Relaxed crystal structures

MgGaSbTe (R3m), relaxed in r2SCAN+rVV10:
{"group": "R3m", "cell": {"a": 4.397, "c": 22.203}, "sites": [["Ga", "3a", 0, 0, 0], ["Mg", "3a", 0, 0, 0.5027], ["Te", "3a", 0, 0, 0.1211], ["Sb", "3a", 0, 0, 0.6294]]}

GaAlBiSb (R3m), relaxed in r2SCAN+rVV10:
{"group": "R3m", "cell": {"a": 4.402, "c": 21.586}, "sites": [["Ga", "3a", 0, 0, 0], ["Al", "3a", 0, 0, 0.5036], ["Bi", "3a", 0, 0, 0.1263], ["Sb", "3a", 0, 0, 0.6272]]}

ZnGaBiTe (R3m), relaxed in r2SCAN+rVV10:
{"group": "R3m", "cell": {"a": 4.384, "c": 21.51}, "sites": [["Ga", "3a", 0, 0, 0], ["Zn", "3a", 0, 0, 0.4984], ["Te", "3a", 0, 0, 0.1245], ["Bi", "3a", 0, 0, 0.6237]]}
